Relaxed crystal structures

DyVO3 (Pnma), relaxed in r2SCAN+U:
{"group": "Pnma", "cell": {"a": 5.609, "b": 7.537, "c": 5.286}, "sites": [["Dy", "4c", 0.0713, 0.25, 0.4767], ["V", "4a", 0, 0, 0], ["O", "4c", 0.4618, 0.25, 0.6143], ["O", "8d", 0.2018, 0.5581, 0.6855]]}

Lu2V2O7 (Fd-3m), relaxed in HSE06:
{"group": "Fd-3m", "origin": 2, "cell": {"a": 9.891}, "sites": [["Lu", "16d", 0.5, 0.5, 0.5], ["V", "16c", 0, 0, 0], ["O", "48f", 0.3307, 0.125, 0.125], ["O", "8b", 0.375, 0.375, 0.375]]}

CaDyV2O6 (P1), relaxed in r2SCAN+U:
{"group": "P1", "cell": {"a": 5.493, "b": 7.576, "c": 5.275, "alpha": 89.76, "beta": 90.29, "gamma": 89.65}, "sites": [["Dy", "1a", 0.06, 0.25, 0.483], ["Dy", "1a", 0.4332, 0.7523, 0.9812], ["Ca", "1a", 0.9464, 0.7504, 0.508], ["Ca", "1a", 0.5517, 0.2525, 0.0112], ["V", "1a", -0.0057, 0.0003, -0.0022], ["V", "1a", 0.5017, 0.5011, 0.4979], ["V", "1a", 0.5022, 0.0023, 0.4973], ["V", "1a", -0.0048, 0.5006, -0.0036], ["O", "1a", 0.467, 0.2509, 0.5833], ["O", "1a", 0.0297, 0.7511, 0.0824], ["O", "1a", 0.5253, 0.7497, 0.3954], ["O", "1a", 0.9708, 0.2516, 0.8957], ["O", "1a", 0.209, 0.5485, 0.7067], ["O", "1a", 0.2766, 0.4534, 0.1963], ["O", "1a", 0.8005, 0.0513, 0.3022], ["O", "1a", 0.6857, 0.9515, 0.7893], ["O", "1a", 0.7999, 0.4485, 0.3049], ["O", "1a", 0.7067, 0.5515, 0.8163], ["O", "1a", 0.2049, 0.9552, 0.7016], ["O", "1a", 0.3008, 0.0436, 0.2129]]}

Cr5V3O16 (C2), relaxed in r2SCAN+U:
{"group": "C2", "cell": {"a": 8.985, "b": 5.771, "c": 8.993, "beta": 90.27}, "sites": [["Cr", "2a", 0, -0.0002, 0], ["Cr", "2a", 0, 0.51, 0], ["Cr", "2b", 0, 0.5, 0.5], ["V", "2b", 0, -0.0014, 0.5], ["Cr", "4c", 0.2496, 0.7562, 0.249], ["V", "4c", 0.2427, 0.2609, 0.2415], ["O", "4c", 0.8466, 0.9926, 0.1513], ["O", "4c", 0.8481, 0.5167, 0.1553], ["O", "4c", 0.8484, 0.4911, 0.6541], ["O", "4c", 0.8453, 0.0166, 0.6516], ["O", "4c", 0.1002, 0.7553, 0.0996], ["O", "4c", 0.4009, 0.7421, 0.4007], ["O", "4c", 0.0987, 0.2546, 0.0977], ["O", "4c", 0.4043, 0.2684, 0.4034]]}

MnCrVO6 (P42nm), relaxed in r2SCAN+U:
{"group": "P4_2nm", "cell": {"a": 4.479, "c": 8.598}, "sites": [["V", "2a", 0, 0, 0.003], ["Cr", "2a", 0, 0, 0.3337], ["Mn", "2a", 0, 0, 0.6649], ["O", "4c", 0.3015, 0.3015, 0.0037], ["O", "4c", 0.3103, 0.3103, 0.3361], ["O", "4c", 0.3005, 0.3005, 0.6576]]}

Cr2VO6 (C2/m), relaxed in r2SCAN+U:
{"group": "C2/m", "cell": {"a": 8.559, "b": 6.34, "c": 6.949, "beta": 112.91}, "sites": [["V", "2a", 0, 0, 0], ["V", "2c", 0, 0, 0.5], ["Cr", "4i", 0.3356, 0, 0.3277], ["Cr", "4i", 0.335, 0, 0.8317], ["O", "4i", 0.904, 0, 0.2105], ["O", "4i", 0.2257, 0, 0.5272], ["O", "4i", 0.5668, 0, 0.8689], ["O", "8j", 0.1595, 0.1943, 0.1565], ["O", "4h", 0, 0.3012, 0.5]]}

Cr3V5O16 (P1), relaxed in r2SCAN+U:
{"group": "P1", "cell": {"a": 5.379, "b": 5.399, "c": 9.09, "alpha": 88.43, "beta": 88.84, "gamma": 65.25}, "sites": [["Cr", "1a", 0, 0, 0], ["Cr", "1a", 0.0127, 0.5099, 0.7514], ["Cr", "1a", 0.5111, 0.0109, 0.2561], ["V", "1a", 0.0042, 0.9898, 0.4878], ["V", "1a", 0.4924, 0.495, 0.4855], ["V", "1a", 0.5011, 0.4823, 0.9797], ["V", "1a", 0.5225, 0.9783, 0.7343], ["V", "1a", 0.9948, 0.4886, 0.2344], ["O", "1a", 0.1444, 0.1691, 0.1564], ["O", "1a", 0.167, 0.6594, 0.5995], ["O", "1a", 0.1697, 0.6445, 0.1041], ["O", "1a", 0.1869, 0.1449, 0.6628], ["O", "1a", 0.3534, 0.3611, 0.3519], ["O", "1a", 0.3585, 0.3463, 0.8536], ["O", "1a", 0.3614, 0.8542, 0.4061], ["O", "1a", 0.3669, 0.8328, 0.9074], ["O", "1a", 0.6426, 0.1775, 0.0995], ["O", "1a", 0.6536, 0.6689, 0.6505], ["O", "1a", 0.6656, 0.1598, 0.6033], ["O", "1a", 0.6802, 0.6532, 0.1592], ["O", "1a", 0.837, 0.3665, 0.9033], ["O", "1a", 0.838, 0.8662, 0.8485], ["O", "1a", 0.866, 0.362, 0.4062], ["O", "1a", 0.8666, 0.8587, 0.351]]}

CrVO4 (Cc), relaxed in r2SCAN+U:
{"group": "Cc", "cell": {"a": 5.775, "b": 9.082, "c": 5.376, "beta": 121.55}, "sites": [["Cr", "4a", 0.004, 0.8683, 0.008], ["V", "4a", 0.5432, 0.8725, 0.0523], ["O", "4a", 0.14, 0.7211, 0.3129], ["O", "4a", 0.8421, 0.0243, 0.7022], ["O", "4a", 0.6654, 0.727, 0.3108], ["O", "4a", 0.3588, 0.0338, 0.6827]]}

Cr5V3O16 (P1), relaxed in r2SCAN+U:
{"group": "P1", "cell": {"a": 5.361, "b": 5.346, "c": 8.993, "alpha": 89.52, "beta": 89.31, "gamma": 65.39}, "sites": [["Cr", "1a", 0, 0, 0], ["Cr", "1a", 0.0099, 0.5043, 0.7383], ["Cr", "1a", 0.5102, -0.0013, 0.2457], ["Cr", "1a", 0.0164, -0.0011, 0.4943], ["Cr", "1a", 0.5172, 0.5144, 0.5006], ["V", "1a", 0.5297, 0.52, 1.0021], ["V", "1a", 0.5188, 1.0237, 0.7421], ["V", "1a", 1.0403, 0.4887, 0.2552], ["O", "1a", 0.1449, 0.1675, 0.1517], ["O", "1a", 0.1661, 0.6525, 0.5945], ["O", "1a", 0.1693, 0.6411, 0.0957], ["O", "1a", 0.1745, 0.1413, 0.6489], ["O", "1a", 0.3529, 0.3594, 0.347], ["O", "1a", 0.3643, 0.3303, 0.8435], ["O", "1a", 0.3634, 0.8523, 0.3963], ["O", "1a", 0.3632, 0.8296, 0.901], ["O", "1a", 0.6438, 0.1658, 0.096], ["O", "1a", 0.6561, 0.6679, 0.647], ["O", "1a", 0.664, 0.1574, 0.5953], ["O", "1a", 0.6661, 0.65, 0.1456], ["O", "1a", 0.8412, 0.363, 0.8975], ["O", "1a", 0.8412, 0.8608, 0.8416], ["O", "1a", 0.8618, 0.3543, 0.3981], ["O", "1a", 0.8685, 0.8357, 0.338]]}

NbV3O8 (Immm), relaxed in r2SCAN+U:
{"group": "Immm", "cell": {"a": 6.452, "b": 6.457, "c": 6.005}, "sites": [["V", "2a", 0, 0, 0], ["Nb", "2c", 0.5, 0.5, 0], ["V", "4j", 0.5, 0, 0.2555], ["O", "4g", 0, 0.3055, 0], ["O", "4h", 0, 0.3049, 0.5], ["O", "8m", 0.2055, 0, 0.2523]]}

NbVO4 (I41md), relaxed in r2SCAN+U:
{"group": "I4_1md", "cell": {"a": 6.623, "c": 6.069}, "sites": [["V", "4a", 0, 0, 0], ["Nb", "4a", 0, 0, 0.5124], ["O", "8b", 0, 0.2984, 0.9913], ["O", "8b", 0, 0.3019, 0.5024]]}
